Crystal record: Li4HfS4 (I-42m)

Li4HfS4 was built from Cu4ZrS4 (I-42m; itself a constructed crystal) by replacing Cu by Li, then replacing Zr by Hf.

Method
Structure relaxed by HSE06 in our DFT code. Relaxed separately: r2SCAN (our DFT code), PBEsol+SOC (our DFT code) and the machine-learned potential SevenNet-l3i5.

Computing times, on virtual CPUs of a shared AMD EPYC server
Method | k-points | One run
HSE06 (our DFT code) | 6×6×6 | 77 s on 4 CPUs
r2SCAN (our DFT code) | 6×6×6 | 54 s on 1 CPU
PBEsol+SOC (our DFT code) | 6×6×6 | 54 s on 1 CPU
r2SCAN (Quantum ESPRESSO) | 6×6×6 | not given
OFR2 (VASP) | 6×6×6 | not given
HSE12s (our DFT code) | 3×3×3 | 51 s on 1 CPU
HSE06+BSE (VASP) | 6×6×6 | not given
SevenNet-l3i5 | n/a | under 1 s on 1 CPU
One run is the wall time to compute the 9-atom cell from scratch, at fixed geometry with those k-points, plus any analysis of its bands, orbitals and charges, which differs between methods. Semilocal runs correct the energies, forces and stresses of HSE12s (our DFT code) for a coarse k-mesh, and a single run's time leaves them out. The time of a method with +BSE in its name includes its semilocal bands and screening, but not the run whose gap it borrows.

The formation energy's elemental references include the S8 molecule.

Structure
{"space_group": "I-42m (No. 121)", "abc_angstrom": [5.991, 5.991, 10.972], "angles": [90, 90, 90], "sites": [["S", "8i", 0.2287, 0.2287, 0.1227], ["Li", "4c", 0, 0.5, 0], ["Li", "4e", 0, 0, 0.284], ["Hf", "2a", 0, 0, 0]]}

Stability
At 0 K, HSE06 finds no imaginary vibration at the zone centre.

Properties
Property | HSE06 | r2SCAN | PBEsol+SOC | SevenNet-l3i5
Band gap (eV) | 4.18 | 3.56 | 3.03 | n/a
Formation energy (eV/atom) | −1.477 | −1.546 | −1.351 | −1.370
Volume per atom (Å³) | 21.88 | 21.83 | 21.25 | 22.49
Bulk modulus (GPa) | n/a | n/a | 26 | 24
Harmonic-mean electron mass (m_e) | n/a | 0.718 | 0.691 | n/a
Harmonic-mean hole mass (m_e) | n/a | 1.61 | 1.49 | n/a
Shear modulus (GPa) | n/a | n/a | 14 | 13
Debye temperature from elasticity (K) | n/a | n/a | 260 | 256
Highest TO phonon at Γ (cm⁻¹) | 447 | 449 | 447 | 433

In HSE06 the gap is indirect. Excitons were added by the Bethe-Salpeter equation (HSE06+BSE, in VASP), on r2SCAN bands moved rigidly to the gap of HSE06. In tests, such excitons' binding energies lay 10 to 90% above those of published calculations. The ions are held still. In a polar crystal their screening weakens the real binding, at times severalfold if it is well under 1 eV. The equation's k-mesh and limited bands can put its refractive index 5% off, or 10% near the absorption edge. HSE06's gap is often 1 to 3 eV too narrow in a wide-gap crystal, and about 1 eV in a thin film, which puts the excitons too low by as much, and an index up to 15% too high. In HSE06+BSE, the lowest direct exciton's binding energy is 1.18 eV, the lowest bright exciton's energy is 3.64 eV and the mean refractive index at 589 nm is 2.17. The binding energy counts from the smallest direct gap, and that exciton is dark or weak.